Ti4TaV3N4 (I4mm)

This crystal was derived from TiVN (P4/nmm; itself a constructed crystal) by replacing 25% of the V by Ta in an ordered pattern.

How was it computed?
The geometry is from r2SCAN (VASP, 520 eV cutoff) under symmetry constraints. Values from PBEsol (Quantum ESPRESSO) and the machine-learned potential SevenNet-0 follow a separate relaxation.

Computing times, on virtual CPUs of a shared Intel Xeon server
Method | k-points | One run
r2SCAN (VASP) | 8×8×8 | not given
r2SCAN (GPAW) | 8×8×8 | 35 min on 8 CPUs
PBEsol (Quantum ESPRESSO) | 8×8×8 | not given
SevenNet-0 | n/a | under 1 s on 1 CPU
PBEsol+DMFT (w2dynamics) | 8×8×8 | not given
One run is the wall time to compute the 12-atom cell from scratch, at fixed geometry with those k-points, plus any analysis of its bands, orbitals and charges, which differs between methods. DMFT's k-points and times are for primitive cells, which can have fewer atoms, and one run covers its bands and all the iterations of its loop.

The density of states is a broadened average over interpolated bands, and can be 20% or more from the value at the Fermi level itself.

Where are the atoms?
The crystal is tetragonal (I4mm). Its primitive cell in extended XYZ format, in Å:
12
Lattice="-3.0697 3.0697 0 -3.0697 -3.0697 0 3.0697 0 7.3224" pbc="T T T"
N 1.535 0 6.341
N -1.535 0 6.262
N -3.07 -1.535 1.041
N -3.07 1.535 1.041
Ti -4.605 0 1.034
Ti -1.535 0 1.049
Ti 0 1.535 6.33
Ti 0 -1.535 6.33
Ta 1.535 0 4.277
V -1.535 0 4.269
V -3.07 -1.535 2.98
V -3.07 1.535 2.98

What is known of its stability?
At 0 K, SevenNet-0 finds no imaginary vibration in a supercell of 48 atoms.

What does the calculation predict?
Property | r2SCAN | PBEsol | SevenNet-0
Formation energy (eV/atom) | −1.315 | −1.302 | −1.156
Volume per atom (Å³) | 11.50 | 11.23 | 11.60
Bulk modulus (GPa) | n/a | n/a | 189
Density of states within 0.4 eV of E_F (states/eV per atom) | 0.49 | 0.52 | n/a

It has no band gap in r2SCAN, and the states at the Fermi level are mainly V d and Ti d. Dynamical mean-field theory (PBEsol+DMFT in w2dynamics; U = 4.6 eV and J = 0.57 eV on Ti d; U = 5.8 eV and J = 0.64 eV on V d; a static U of 6 eV on N p) describes the paramagnet at 600 K. Such results depend on U and J, and some true Mott insulators stay metals. The paramagnet is a Fermi liquid. It has a mass enhancement of 1.3 and no large unscreened d moment.